Relaxed point defects in GeSc2Te4 (C2/m)

Each is one defect in a periodic cell, named by the atoms that it adds and removes. Nearby atoms may have rearranged, and its site needn't be the most stable one. Unless it was free, the lattice is the bulk crystal's, which may come from another functional.

One interstitial Ge atom (Ge9Sc16Te32, charge +3, atomic moments summing to 0.7 μB), relaxed in r2SCAN:
57
Lattice="1.2626 8.3261 -7.0894 1.2626 -8.3261 -7.0894 -14.2026 0 0.0082" pbc="T T T"
Te -6.475 -0.038 -13.318
Sc -1.46 -0.037 -12.293
Sc -8.189 2.086 -12.344
Te -3.232 -2.149 -11.532
Te -10.212 -0.033 -11.459
Te -3.25 2.085 -11.498
Te -0.134 -4.18 -9.75
Te -7.229 -2.026 -9.698
Te -0.105 -0.014 -9.71
Te -7.166 2.084 -9.664
Te -0.105 4.182 -9.712
Sc -9.008 -4.122 -8.879
Sc -1.955 -2.077 -8.902
Sc -1.913 2.083 -8.921
Sc -9.005 0.058 -8.805
Sc -9.006 4.105 -8.812
Te -10.917 -6.243 -7.958
Te -3.904 0.008 -7.965
Te -3.901 4.158 -7.959
Te -3.907 -4.144 -7.906
Te -11.005 -2.049 -7.913
Te -11.006 2.083 -7.886
Te -11.009 6.213 -7.924
Ge 1.161 -3.809 -7.383
Ge 1.16 7.972 -7.384
Ge -5.806 -6.246 -7.089
Ge -5.792 -2.046 -7.111
Ge -5.79 2.084 -7.099
Ge -5.788 6.214 -7.108
Ge 1.249 0.069 -7.035
Ge 1.247 4.099 -7.032
Te -1.009 -6.236 -6.264
Te -7.739 -4.122 -6.227
Te -0.677 -2.078 -6.232
Te -7.758 0.012 -6.187
Te -0.687 2.082 -6.238
Te -7.756 4.152 -6.194
Te -0.676 6.248 -6.232
Ge -12.511 -6.258 -5.738
Sc -9.666 -2.032 -5.272
Sc -2.66 -0.004 -5.344
Sc -2.657 4.167 -5.342
Sc -9.663 6.19 -5.284
Sc -2.727 -4.116 -5.207
Sc -9.725 2.081 -5.225
Te -4.445 2.082 -4.485
Te -11.493 -4.135 -4.367
Te -4.503 -2.014 -4.441
Te -11.555 -0.014 -4.421
Te -11.549 4.175 -4.422
Te -1.396 0.028 -2.66
Te -8.492 -2.135 -2.602
Te -8.482 2.086 -2.587
Sc -3.307 2.086 -1.867
Sc -3.216 -2.083 -1.816
Sc -10.271 -0.035 -1.792
Te -5.164 -0.016 -0.813

Te in place of one Sc atom (Ge8Sc15Te33, charge +1), relaxed in r2SCAN:
56
Lattice="1.2626 8.3261 -7.0894 1.2626 -8.3261 -7.0894 -14.2026 0 0.0082" pbc="T T T"
Te -6.523 0 -13.357
Sc -1.392 0.002 -12.35
Te -10.296 0.001 -11.599
Te -3.203 -2.092 -11.545
Te -3.205 2.09 -11.546
Te -7.164 -2.132 -9.75
Te -7.165 2.136 -9.751
Te -0.136 -4.166 -9.719
Te -0.124 0.005 -9.722
Te -0.133 4.173 -9.718
Sc -9.087 -4.211 -8.887
Sc -1.94 -2.079 -8.894
Te -8.89 0.002 -8.894
Sc -1.94 2.086 -8.895
Sc -9.09 4.213 -8.89
Te -11.019 -6.264 -7.986
Te -11.019 6.267 -7.986
Te -3.91 -4.156 -7.929
Te -11 -2.147 -7.92
Te -3.907 0.001 -7.93
Te -11 2.146 -7.916
Te -3.908 4.159 -7.931
Ge -5.833 -6.26 -7.074
Ge 1.233 -4.185 -7.075
Ge -12.926 -0.001 -7.098
Ge 1.239 4.177 -7.062
Ge -5.834 6.262 -7.075
Ge -5.781 -2.099 -7.019
Ge -5.788 2.098 -7.018
Te -7.784 -4.18 -6.25
Te -7.785 4.181 -6.252
Te -0.69 -6.238 -6.229
Te -0.672 -2.077 -6.249
Te -0.672 2.078 -6.249
Te -0.688 6.239 -6.228
Te -7.737 0.002 -6.148
Sc -9.75 -6.245 -5.354
Sc -9.751 6.246 -5.351
Sc -2.64 -4.153 -5.276
Sc -9.765 -2.127 -5.261
Sc -2.622 -0.002 -5.31
Sc -9.762 2.129 -5.259
Sc -2.642 4.153 -5.279
Te -11.58 -4.198 -4.46
Te -4.457 -2.063 -4.451
Te -11.557 0 -4.47
Te -4.454 2.058 -4.451
Te -11.579 4.196 -4.455
Te -8.459 -2.097 -2.646
Te -1.402 0.004 -2.617
Te -8.459 2.101 -2.644
Sc -3.213 -2.09 -1.779
Sc -10.297 0.001 -1.841
Sc -3.214 2.092 -1.778
Te -5.154 0.001 -0.828
Ge -0.036 -0.009 -0.078

Te in place of one Sc atom (Ge8Sc15Te33, charge -1), loosely relaxed in r2SCAN:
56
Lattice="1.2626 8.3261 -7.0894 1.2626 -8.3261 -7.0894 -14.2026 0 0.0082" pbc="T T T"
Te -6.532 0.036 -13.362
Sc -1.391 -0.036 -12.373
Sc -8.448 2.115 -12.348
Te -10.265 -0.007 -11.577
Te -3.207 -2.11 -11.534
Te -3.229 2.062 -11.534
Te -6.724 -2.26 -10.045
Te -7.047 2.41 -9.848
Te -0.161 -4.19 -9.655
Te -0.154 -0.002 -9.701
Te -0.149 4.158 -9.707
Te -8.633 -0.688 -8.952
Sc -8.986 -3.782 -8.949
Sc -1.96 -2.086 -8.879
Sc -1.969 2.084 -8.883
Sc -9.007 4.189 -8.915
Sc -1.945 6.233 -8.812
Te -11.025 6.266 -8
Te -11.005 -6.18 -7.901
Te -3.904 -4.18 -7.904
Te -3.906 0.018 -7.919
Te -10.989 2.099 -7.916
Te -3.904 4.181 -7.899
Te -11.289 -2.263 -7.79
Ge -5.914 2.111 -7.315
Ge -12.82 -8.27 -7.066
Ge -5.874 -6.227 -7.134
Ge -12.894 0.012 -7.129
Ge -12.843 4.067 -7.117
Ge -5.861 6.266 -7.134
Ge 1.178 -4.145 -6.939
Ge -5.717 -2.122 -6.881
Te -7.808 -4.077 -6.297
Te -7.793 4.146 -6.269
Te -0.795 -6.329 -6.22
Te -0.755 -2.079 -6.216
Te -7.765 -0.079 -6.209
Te -0.698 2.1 -6.241
Te -0.728 6.244 -6.204
Sc -9.739 6.28 -5.409
Sc -2.642 -4.229 -5.264
Sc -2.643 0.042 -5.267
Sc -9.783 2.136 -5.272
Sc -9.833 -2.099 -5.25
Sc -2.619 4.162 -5.239
Te -11.596 0.047 -4.457
Te -4.476 2.077 -4.453
Te -11.56 4.246 -4.457
Te -11.601 -4.205 -4.394
Te -4.451 -2.093 -4.424
Te -8.513 -1.961 -2.633
Te -1.419 -0.021 -2.608
Te -8.548 2.168 -2.626
Sc -10.367 0.095 -1.806
Sc -3.249 2.044 -1.811
Te -5.217 -0.018 -0.841

Te in place of one Sc atom (Ge8Sc15Te33, charge -3), relaxed in r2SCAN:
56
Lattice="1.2626 8.3261 -7.0894 1.2626 -8.3261 -7.0894 -14.2026 0 0.0082" pbc="T T T"
Te -6.557 0.044 -13.259
Sc -1.347 0.001 -12.404
Sc -8.57 2.108 -12.338
Sc -8.49 -1.95 -12.118
Te -10.519 0.151 -11.665
Te -3.151 -2.066 -11.561
Te -3.202 2.072 -11.528
Te -6.431 -2.718 -10.122
Te -7.136 2.347 -9.855
Te -0.146 -4.159 -9.689
Te -0.163 0.014 -9.687
Te -0.153 4.185 -9.683
Te -8.464 -1.087 -9.365
Sc -8.91 -3.9 -8.986
Sc -1.98 -2.084 -8.878
Sc -1.987 2.099 -8.872
Sc -9.047 4.193 -8.915
Te -3.924 0.009 -7.984
Te -10.984 -6.143 -7.937
Te -3.878 -4.192 -7.87
Te -10.994 2.098 -7.896
Te -3.913 4.2 -7.921
Te -11.195 -2.155 -7.823
Te -10.979 6.255 -7.834
Ge -6.124 2.003 -7.294
Ge -5.899 -6.21 -7.105
Ge -12.867 0.042 -7.119
Ge -12.78 4.094 -7.096
Ge -5.88 6.203 -7.126
Ge -12.84 -8.163 -7.045
Ge 1.237 -4.043 -6.996
Ge -5.902 -2.015 -6.887
Te -0.761 -6.277 -6.265
Te -7.822 -4.075 -6.268
Te -7.804 4.103 -6.316
Te -0.72 6.29 -6.267
Te -0.752 -2.064 -6.228
Te -0.715 2.106 -6.242
Te -7.679 0.03 -5.895
Sc -2.606 -4.216 -5.252
Sc -9.764 -2.011 -5.276
Sc -2.698 0.064 -5.307
Sc -9.721 2.063 -5.264
Sc -2.592 4.204 -5.286
Te -4.468 -2.101 -4.471
Te -4.476 2.151 -4.484
Te -11.611 -4.095 -4.423
Te -11.588 0.035 -4.418
Te -11.547 4.164 -4.429
Te -1.477 -0.014 -2.719
Te -8.527 -1.994 -2.583
Te -8.544 2.05 -2.554
Sc -3.257 2.071 -1.86
Sc -3.26 -2.056 -1.773
Sc -10.386 0.03 -1.701
Te -5.229 0.014 -0.842

Te in place of one Sc atom (Ge8Sc15Te33, charge -5), loosely relaxed in r2SCAN:
56
Lattice="1.2626 8.3261 -7.0894 1.2626 -8.3261 -7.0894 -14.2026 0 0.0082" pbc="T T T"
Ge -11.544 -0.007 -13.931
Te -6.569 0.001 -13.344
Sc -8.519 -2.12 -12.365
Sc -1.412 0.006 -12.401
Te -3.23 -2.079 -11.559
Te -3.23 2.083 -11.557
Te -10.282 0 -11.526
Te -7.063 -2.433 -10.01
Te -7.077 2.436 -10.028
Te -0.155 -4.116 -9.728
Te -0.246 0.001 -9.706
Te -0.148 4.124 -9.721
Sc -9.08 -4.093 -9.011
Sc -9.082 4.08 -9.017
Sc -2.047 -2.098 -8.882
Sc -2.044 2.101 -8.881
Te -11.168 -2.171 -8.062
Te -11.175 2.182 -8.052
Te -11.059 -6.226 -7.976
Te -11.056 6.225 -7.966
Te -3.864 -4.224 -7.935
Te -8.598 0.019 -7.852
Te -3.894 0.001 -7.908
Te -3.863 4.23 -7.942
Ge -5.869 -6.192 -7.209
Ge -12.851 0.001 -7.167
Ge -5.882 6.191 -7.217
Ge -12.916 -4.054 -7.084
Ge -6.457 -1.611 -7.109
Ge -12.926 4.062 -7.074
Ge -6.419 1.59 -7.01
Te -7.805 -4.084 -6.369
Te -7.81 4.088 -6.37
Te -0.722 -2.092 -6.265
Te -0.727 2.095 -6.26
Te -0.729 -6.308 -6.198
Te -0.729 6.316 -6.194
Sc -9.498 -1.823 -5.549
Sc -9.499 1.83 -5.534
Sc -9.785 -6.202 -5.284
Sc -2.604 -4.241 -5.295
Sc -2.613 4.249 -5.302
Sc -2.632 -0.003 -5.239
Te -7.166 -0.011 -4.819
Te -11.468 -3.987 -4.587
Te -11.477 0.001 -4.562
Te -11.47 3.988 -4.582
Te -4.337 -2.164 -4.442
Te -4.34 2.162 -4.447
Te -1.391 0.012 -2.653
Te -8.648 -2.07 -2.56
Te -8.636 2.065 -2.555
Sc -3.193 -2.081 -1.809
Sc -3.199 2.088 -1.804
Sc -10.434 0.001 -1.715
Te -5.208 0.003 -0.884

Te in place of one Sc atom (Ge8Sc15Te33, charge -2, atomic moments summing to 0.6 μB), loosely relaxed in r2SCAN:
56
Lattice="1.2626 8.3261 -7.0894 1.2626 -8.3261 -7.0894 -14.2026 0 0.0082" pbc="T T T"
Te -6.552 0.04 -13.291
Sc -1.36 0.004 -12.391
Sc -8.503 -1.998 -12.261
Sc -8.508 2.125 -12.336
Te -10.425 0.073 -11.659
Te -3.159 -2.069 -11.554
Te -3.212 2.082 -11.526
Te -6.504 -2.57 -10.157
Te -7.125 2.352 -9.84
Te -0.159 -4.159 -9.683
Te -0.169 0.016 -9.689
Te -0.16 4.192 -9.688
Te -8.511 -1.035 -9.291
Sc -8.919 -3.901 -8.99
Sc -1.977 -2.08 -8.878
Sc -1.981 2.106 -8.871
Sc -9.04 4.184 -8.912
Sc -1.991 6.263 -8.819
Te -10.992 -6.165 -7.926
Te -3.893 -4.18 -7.876
Te -3.919 0.018 -7.947
Te -11.002 2.103 -7.906
Te -3.92 4.191 -7.909
Te -10.991 6.266 -7.878
Te -11.213 -2.176 -7.817
Ge -6.041 2.029 -7.279
Ge -12.823 -8.21 -7.082
Ge -5.891 -6.21 -7.1
Ge -12.882 0.023 -7.114
Ge -12.813 4.076 -7.108
Ge -5.878 6.229 -7.131
Ge 1.217 -4.067 -6.985
Ge -5.841 -2.016 -6.827
Te -0.761 -6.282 -6.258
Te -7.814 -4.075 -6.28
Te -7.798 4.116 -6.3
Te -0.753 -2.065 -6.223
Te -0.705 2.114 -6.238
Te -0.732 6.28 -6.23
Te -7.727 0.006 -6.022
Sc -2.617 -4.217 -5.259
Sc -9.785 -2.039 -5.264
Sc -2.664 0.067 -5.289
Sc -9.751 2.085 -5.269
Sc -2.607 4.193 -5.272
Te -4.476 2.121 -4.476
Te -11.609 -4.133 -4.417
Te -4.444 -2.089 -4.444
Te -11.596 0.034 -4.426
Te -11.566 4.185 -4.431
Te -1.462 -0.006 -2.655
Te -8.524 -1.996 -2.598
Te -8.525 2.06 -2.591
Sc -3.264 2.079 -1.836
Sc -10.371 0.048 -1.738
Te -5.228 0.009 -0.833

Te in place of one Sc atom (Ge8Sc15Te33, charge -4, atomic moments summing to 0.6 μB), loosely relaxed in r2SCAN:
56
Lattice="1.2626 8.3261 -7.0894 1.2626 -8.3261 -7.0894 -14.2026 0 0.0082" pbc="T T T"
Ge -11.55 0.005 -13.947
Te -6.575 0.001 -13.376
Sc -1.411 0.004 -12.409
Te -3.237 -2.078 -11.562
Te -3.241 2.079 -11.559
Te -10.292 0.007 -11.539
Te -7.121 -2.352 -10.012
Te -7.149 2.304 -9.995
Te -0.155 -4.116 -9.732
Te -0.251 0.002 -9.708
Te -0.153 4.12 -9.73
Sc -9.096 -4.084 -9.013
Sc -9.125 4.096 -8.986
Sc -2.048 -2.1 -8.872
Sc -2.047 2.101 -8.872
Te -11.059 -6.242 -8.019
Te -11.134 -2.16 -8.032
Te -11.161 2.175 -8.04
Te -11.06 6.241 -8.005
Te -3.875 -4.218 -7.941
Te -3.912 -0.001 -7.901
Te -8.453 0.051 -7.907
Te -3.874 4.221 -7.943
Ge -5.852 -6.202 -7.189
Ge -12.893 0 -7.166
Ge -5.851 6.211 -7.176
Ge -12.905 -4.07 -7.105
Ge -12.917 4.081 -7.105
Ge -6.387 -1.615 -6.967
Ge -6.362 1.638 -6.907
Te -7.807 -4.117 -6.346
Te -0.708 -2.095 -6.263
Te -0.711 2.094 -6.262
Te -7.813 4.119 -6.349
Te -0.724 -6.301 -6.207
Te -0.727 6.313 -6.202
Sc -9.539 -1.896 -5.518
Sc -9.525 1.888 -5.527
Sc -9.817 -6.212 -5.344
Sc -2.613 -4.242 -5.305
Sc -2.612 4.246 -5.309
Sc -9.807 6.21 -5.309
Sc -2.619 -0.002 -5.246
Te -7.185 -0.004 -4.808
Te -11.489 -4.002 -4.581
Te -11.466 0.001 -4.584
Te -11.493 4 -4.578
Te -4.34 -2.162 -4.448
Te -4.338 2.158 -4.442
Te -1.397 0.006 -2.655
Te -8.612 -2.13 -2.576
Te -8.62 2.103 -2.573
Sc -3.194 -2.089 -1.808
Sc -10.399 -0.008 -1.771
Sc -3.195 2.093 -1.802
Te -5.21 0.001 -0.89

Te in place of one Sc atom (Ge8Sc15Te33, charge -6, atomic moments summing to 0.6 μB), loosely relaxed in r2SCAN:
56
Lattice="1.2626 8.3261 -7.0894 1.2626 -8.3261 -7.0894 -14.2026 0 0.0082" pbc="T T T"
Ge -11.544 -0.001 -13.93
Te -6.564 0.001 -13.349
Sc -1.405 0.003 -12.406
Te -3.223 -2.077 -11.558
Te -3.221 2.079 -11.556
Te -10.293 -0.002 -11.526
Te -7.093 -2.422 -9.996
Te -7.094 2.427 -10.001
Te -0.142 -4.123 -9.734
Te -0.19 0.005 -9.741
Te -0.136 4.131 -9.733
Sc -9.084 -4.103 -9.009
Sc -9.089 4.095 -9.003
Sc -2.016 -2.071 -8.884
Sc -2.016 2.078 -8.88
Te -11.175 -2.192 -8.06
Te -11.177 2.195 -8.057
Te -11.069 -6.235 -7.98
Te -11.072 6.236 -7.977
Te -3.848 -4.213 -7.941
Te -3.801 0.002 -7.934
Te -3.849 4.22 -7.947
Te -8.676 0.007 -7.849
Ge -5.889 -6.165 -7.197
Ge -5.898 6.172 -7.204
Ge -12.911 -4.066 -7.059
Ge -12.83 -0.001 -7.148
Ge -12.916 4.071 -7.057
Ge -6.555 -1.53 -7.044
Ge -6.542 1.519 -7.026
Te -7.843 -4.175 -6.362
Te -7.842 4.177 -6.359
Te -0.705 -2.095 -6.258
Te -0.707 2.1 -6.256
Te -0.729 -6.305 -6.206
Te -0.727 6.311 -6.204
Sc -9.452 -1.795 -5.564
Sc -9.452 1.801 -5.556
Sc -9.786 -6.202 -5.285
Sc -2.602 -4.236 -5.294
Sc -2.619 0.001 -5.261
Sc -2.609 4.242 -5.298
Sc -9.788 6.202 -5.283
Te -7.175 -0.001 -4.794
Te -11.459 -3.977 -4.587
Te -11.474 0.001 -4.556
Te -11.465 3.975 -4.584
Te -4.334 -2.155 -4.453
Te -4.336 2.154 -4.455
Te -1.391 0.007 -2.661
Te -8.644 -2.073 -2.556
Te -8.635 2.067 -2.554
Sc -3.197 -2.085 -1.815
Sc -3.201 2.091 -1.814
Sc -10.435 0 -1.722
Te -5.184 0.002 -0.891

Te in place of one Ge atom (Ge7Sc16Te33, charge +2), relaxed in r2SCAN:
56
Lattice="1.2626 8.3261 -7.0894 1.2626 -8.3261 -7.0894 -14.2026 0 0.0082" pbc="T T T"
Te -6.496 0 -13.351
Sc -1.412 0 -12.339
Te -3.193 -2.114 -11.551
Te -10.234 -0.002 -11.558
Te -3.193 2.111 -11.552
Te -0.116 -4.183 -9.722
Te -7.208 -2.025 -9.719
Te -0.108 0.005 -9.733
Te -7.208 2.037 -9.718
Te -0.116 4.19 -9.722
Sc -1.997 -6.215 -8.883
Sc -8.998 -4.088 -8.934
Sc -1.925 -2.089 -8.919
Sc -1.926 2.093 -8.919
Sc -8.999 4.1 -8.933
Sc -9.039 0.006 -8.789
Te -3.9 0.001 -7.98
Te -10.988 -6.24 -7.943
Te -3.888 -4.149 -7.91
Te -11 -2.08 -7.929
Te -10.999 2.082 -7.929
Te -3.888 4.15 -7.911
Te -10.988 6.239 -7.943
Te -12.936 -8.32 -7.083
Ge -5.833 -6.249 -7.092
Ge 1.264 -4.109 -7.094
Ge -5.837 -2.055 -7.089
Ge -12.933 0.002 -7.08
Ge -5.834 2.062 -7.086
Ge 1.259 4.116 -7.092
Ge -5.835 6.256 -7.087
Te -7.782 -4.151 -6.268
Te -7.781 4.152 -6.266
Te -0.684 -6.24 -6.234
Te -0.67 -2.081 -6.248
Te -7.769 0.001 -6.195
Te -0.67 2.08 -6.248
Te -0.684 6.239 -6.233
Sc -2.632 -0.001 -5.385
Sc -9.672 -6.217 -5.292
Sc -9.742 -2.092 -5.259
Sc -9.742 2.092 -5.259
Sc -9.674 6.216 -5.296
Sc -2.673 -4.092 -5.243
Sc -2.671 4.094 -5.246
Te -11.55 -4.189 -4.456
Te -4.463 -2.033 -4.457
Te -4.462 2.029 -4.457
Te -11.551 4.182 -4.455
Te -11.565 -0.002 -4.448
Te -8.472 -2.106 -2.627
Te -1.435 0.002 -2.619
Te -8.477 2.117 -2.626
Sc -3.261 -2.108 -1.792
Sc -10.26 -0.001 -1.837
Te -5.17 0.001 -0.826

Te in place of one Ge atom (Ge7Sc16Te33, charge +1, atomic moments summing to 0.7 μB), relaxed in r2SCAN:
56
Lattice="1.2626 8.3261 -7.0894 1.2626 -8.3261 -7.0894 -14.2026 0 0.0082" pbc="T T T"
Te -6.49 -0.012 -13.356
Sc -8.418 2.097 -12.383
Sc -1.406 0.058 -12.344
Te -3.176 -2.085 -11.556
Te -10.212 -0.05 -11.587
Te -3.243 2.114 -11.524
Te -0.126 -4.159 -9.712
Te -7.216 -2.048 -9.725
Te -0.101 0.026 -9.733
Te -7.168 1.985 -9.743
Te -0.136 4.207 -9.723
Sc -9.013 -4.11 -8.926
Sc -1.928 -2.058 -8.907
Sc -1.93 2.098 -8.9
Sc -8.94 4.079 -8.918
Sc -2.021 -6.154 -8.846
Sc -9.053 -0.002 -8.821
Te -3.88 -0.002 -7.964
Te -10.839 6.079 -7.991
Te -10.995 -6.246 -7.942
Te -3.951 -4.107 -7.943
Te -11.008 -2.09 -7.935
Te -10.991 2.066 -7.937
Te -3.89 4.152 -7.911
Ge -5.839 -6.276 -7.087
Ge 1.234 -4.171 -7.058
Ge -5.85 -2.072 -7.096
Ge 1.264 0.001 -7.094
Ge -5.819 2.074 -7.082
Ge -12.899 4.169 -7.119
Ge -5.833 6.277 -7.09
Te -7.781 -4.147 -6.262
Te -0.83 -6.076 -6.184
Te -0.677 -2.061 -6.239
Te -7.788 0.006 -6.216
Te -0.662 2.094 -6.245
Te -7.72 4.11 -6.233
Te -0.675 6.25 -6.238
Sc -2.613 0.003 -5.357
Sc -2.728 -4.077 -5.259
Sc -9.74 -2.091 -5.278
Sc -9.743 2.058 -5.268
Sc -9.647 6.159 -5.329
Sc -2.659 4.109 -5.248
Te -11.533 -4.202 -4.455
Te -4.456 2.048 -4.45
Te -11.542 4.165 -4.465
Te -4.501 -1.983 -4.436
Te -11.571 -0.023 -4.438
Te -8.427 -2.109 -2.655
Te -1.459 0.051 -2.585
Te -8.493 2.088 -2.621
Sc -3.254 -2.097 -1.796
Sc -10.264 -0.054 -1.833
Te -5.179 0.017 -0.822
Te -14.201 -0.002 0.008

Sc in place of one Te atom (Ge8Sc17Te31, charge +1), relaxed in r2SCAN:
56
Lattice="1.2626 8.3261 -7.0894 1.2626 -8.3261 -7.0894 -14.2026 0 0.0082" pbc="T T T"
Ge -6.486 0.192 -13.535
Sc -1.348 0.028 -12.451
Te -10.217 0.039 -11.661
Te -3.27 -2.021 -11.63
Te -3.206 2.115 -11.621
Sc -5.184 0.137 -10.91
Te -7.09 -2.013 -9.878
Te -0.171 -4.137 -9.798
Te -0.101 0.008 -9.803
Te -7.138 2.089 -9.842
Te -0.079 4.2 -9.795
Sc -9.069 4.228 -9.05
Sc -9.023 0.017 -8.991
Sc -1.916 2.127 -8.964
Sc -1.962 -2.054 -8.924
Sc -8.97 -4.222 -8.81
Te -11.018 2.096 -8.15
Te -10.967 -2.048 -8.06
Te -3.93 0.059 -8.097
Te -11.032 -6.179 -8.044
Te -3.859 -4.108 -7.983
Te -3.825 4.173 -7.999
Te -11.052 6.195 -8.03
Ge 1.273 -4.178 -7.195
Ge -12.915 -0.045 -7.212
Ge 1.203 4.143 -7.161
Ge -6.079 6.67 -7.186
Ge 1.211 -8.307 -7.1
Ge -5.778 2.268 -7.076
Ge -5.768 -2.251 -7.027
Te -7.778 4.207 -6.376
Te -0.669 -6.21 -6.302
Te -0.67 -2.026 -6.29
Te -7.79 0.121 -6.325
Te -0.675 2.087 -6.287
Te -0.632 6.242 -6.241
Te -7.828 -3.936 -6.148
Sc -9.759 2.117 -5.612
Sc -9.636 -6.232 -5.47
Sc -9.66 6.332 -5.476
Sc -2.621 -4.079 -5.367
Sc -9.752 -1.939 -5.379
Sc -2.622 4.116 -5.37
Sc -2.603 0.035 -5.321
Te -11.513 -4.139 -4.587
Te -4.444 -2.034 -4.513
Te -11.556 0.168 -4.515
Te -4.49 2.089 -4.531
Te -11.352 4.206 -4.465
Te -8.5 -2.052 -2.713
Te -1.402 0.047 -2.693
Sc -10.454 -0.11 -1.856
Sc -3.188 -2.061 -1.794
Sc -3.258 2.099 -1.834
Te -8.375 1.77 -1.543
Te -5.06 -0.027 -0.899

Sc in place of one Te atom (Ge8Sc17Te31, charge +3), loosely relaxed in r2SCAN:
56
Lattice="1.2626 8.3261 -7.0894 1.2626 -8.3261 -7.0894 -14.2026 0 0.0082" pbc="T T T"
Ge -10.948 -0.112 -13.43
Te -6.508 0.041 -13.316
Sc -1.382 0.047 -12.43
Te -3.178 -2.051 -11.581
Te -3.189 2.098 -11.577
Sc 1.747 -2.204 -10.641
Te -0.079 -4.165 -9.756
Te -7.338 -1.993 -9.752
Te 0.003 0.017 -9.79
Te -0.097 4.206 -9.787
Te -7.289 2.089 -9.744
Sc -9.078 -4.141 -8.891
Sc -1.957 -2.038 -8.926
Sc -1.942 2.17 -8.949
Sc -9.057 4.197 -8.86
Sc -9.021 0.074 -8.74
Te -3.876 -4.128 -8.034
Te -11.041 -2.004 -8.036
Te -3.864 0.045 -8.003
Te -3.863 4.214 -7.996
Te -11.049 6.312 -7.956
Te -11.035 -6.281 -7.857
Te -11.008 2.111 -7.94
Ge 1.206 4.132 -7.267
Ge -5.73 -2.03 -7.203
Ge -5.782 -6.204 -7.14
Ge -5.756 2.122 -7.122
Ge -5.844 6.287 -7.058
Ge 1.198 -4.28 -6.893
Ge 1.223 0.053 -6.925
Te -0.695 -6.233 -6.28
Te -7.777 -4.076 -6.276
Te -0.687 -2.055 -6.297
Te -0.683 2.115 -6.309
Te -7.773 0.043 -6.196
Te -7.793 4.2 -6.225
Te -0.59 6.311 -6.226
Sc -9.577 -6.111 -5.366
Sc -2.614 -4.169 -5.381
Sc -2.652 4.19 -5.359
Sc -9.661 6.283 -5.376
Sc -2.645 0.002 -5.274
Sc -9.727 2.089 -5.28
Sc -9.701 -2.043 -5.221
Te -11.535 -4.183 -4.465
Te -4.475 -2.098 -4.519
Te -11.571 0.03 -4.457
Te -4.452 2.132 -4.488
Te -11.622 4.285 -4.477
Te -1.368 0.017 -2.699
Te -8.508 -2.049 -2.627
Te -8.531 2.13 -2.642
Sc -3.191 -2.007 -1.954
Sc -10.332 0.035 -1.767
Sc -3.197 1.984 -1.846
Te -5.153 0.016 -0.889

Sc in place of one Te atom (Ge8Sc17Te31, charge +5), loosely relaxed in r2SCAN:
56
Lattice="1.2626 8.3261 -7.0894 1.2626 -8.3261 -7.0894 -14.2026 0 0.0082" pbc="T T T"
Te -6.552 0.042 -13.273
Sc -1.41 0.012 -12.395
Te -3.202 -2.084 -11.566
Te -3.179 2.109 -11.568
Sc 1.677 -2.271 -10.583
Te 0.012 -0.015 -9.779
Te -0.069 4.215 -9.775
Te -0.099 -4.242 -9.74
Te -7.308 -1.935 -9.739
Te -7.302 2.079 -9.735
Sc -1.916 2.173 -8.959
Sc -9.043 -4.082 -8.91
Sc -1.962 -2.078 -8.926
Sc -9.07 4.187 -8.878
Sc -8.967 0.09 -8.595
Te -3.892 -4.139 -8.011
Te -11.03 -1.987 -8.027
Te -3.849 0.036 -8.048
Te -3.889 4.194 -8.004
Te -10.996 2.09 -7.905
Te -10.976 -6.204 -7.841
Te -10.966 6.303 -7.835
Ge 1.279 4.157 -7.271
Ge -5.698 -2.015 -7.157
Ge -5.794 -6.226 -7.108
Ge -5.718 2.068 -7.091
Ge -5.831 6.247 -7.069
Ge -12.962 -4.202 -6.878
Ge -12.965 0.071 -6.913
Te -0.672 -6.235 -6.268
Te -7.724 -4.013 -6.284
Te -0.68 -2.059 -6.291
Te -0.673 2.12 -6.308
Te -7.726 4.105 -6.244
Te -0.636 6.256 -6.205
Te -7.722 0.044 -6.082
Sc -9.473 -5.964 -5.355
Sc -2.635 -4.129 -5.351
Sc -2.618 0.021 -5.392
Sc -2.686 4.159 -5.364
Sc -9.454 6.099 -5.37
Sc -9.698 -2.023 -5.181
Sc -9.742 2.059 -5.222
Te -11.534 -4.172 -4.456
Te -4.44 -2.046 -4.497
Te -4.439 2.078 -4.482
Te -11.594 4.336 -4.469
Te -11.593 0.025 -4.417
Te -1.357 0.009 -2.66
Te -8.497 -2.059 -2.607
Te -8.517 2.15 -2.622
Sc -3.222 -2.08 -1.886
Sc -10.307 0.035 -1.757
Sc -3.276 1.998 -1.79
Te -5.164 -0.011 -0.865
Ge -0.017 0.122 -0.302

Sc in place of one Te atom (Ge8Sc17Te31, charge -1), loosely relaxed in r2SCAN:
56
Lattice="1.2626 8.3261 -7.0894 1.2626 -8.3261 -7.0894 -14.2026 0 0.0082" pbc="T T T"
Ge -6.577 0.055 -13.309
Sc -1.344 0.038 -12.415
Te -3.23 -2.044 -11.6
Te -10.252 0.036 -11.604
Te -3.214 2.095 -11.579
Sc -5.284 0.041 -10.929
Te -0.149 -4.143 -9.766
Te -7.116 -2.023 -9.788
Te -0.109 0.015 -9.771
Te -7.129 2.091 -9.79
Te -0.107 4.208 -9.784
Sc -8.973 -4.189 -8.973
Sc -9.037 4.223 -8.972
Sc -1.948 -2.06 -8.897
Sc -9.038 0.034 -8.928
Sc -1.927 2.12 -8.946
Te -3.915 0.034 -8.055
Te -10.963 -6.216 -8.008
Te -3.847 -4.117 -7.959
Te -10.972 -2.043 -8.023
Te -10.952 2.108 -8
Te -3.829 4.167 -7.957
Te -10.973 6.267 -8.019
Ge -12.904 -8.293 -7.103
Ge -12.879 -4.158 -7.124
Ge -12.823 0.013 -7.071
Ge -12.874 4.228 -7.1
Ge -6.157 6.74 -7.069
Ge -5.836 -2.246 -7.01
Ge -5.79 2.251 -7.033
Te -0.65 -6.215 -6.279
Te -7.802 -4.085 -6.31
Te -0.644 -2.044 -6.275
Te -7.771 0.041 -6.308
Te -0.645 2.094 -6.287
Te -7.776 4.176 -6.34
Te -0.636 6.263 -6.26
Sc -9.581 -6.343 -5.435
Sc -9.692 -2.031 -5.363
Sc -2.565 4.127 -5.357
Sc -9.624 6.348 -5.422
Sc -2.618 -4.115 -5.333
Sc -2.569 0.03 -5.33
Sc -9.697 2.103 -5.282
Te -11.446 -4.203 -4.545
Te -4.424 -2.04 -4.511
Te -11.543 0.025 -4.468
Te -4.428 2.099 -4.523
Te -11.494 4.248 -4.505
Te -8.452 -2.054 -2.684
Te -1.407 0.044 -2.673
Te -8.436 2.121 -2.696
Sc -3.226 -2.045 -1.788
Sc -3.258 2.102 -1.792
Sc -10.165 0.062 -1.726
Te -5.09 0.013 -0.868
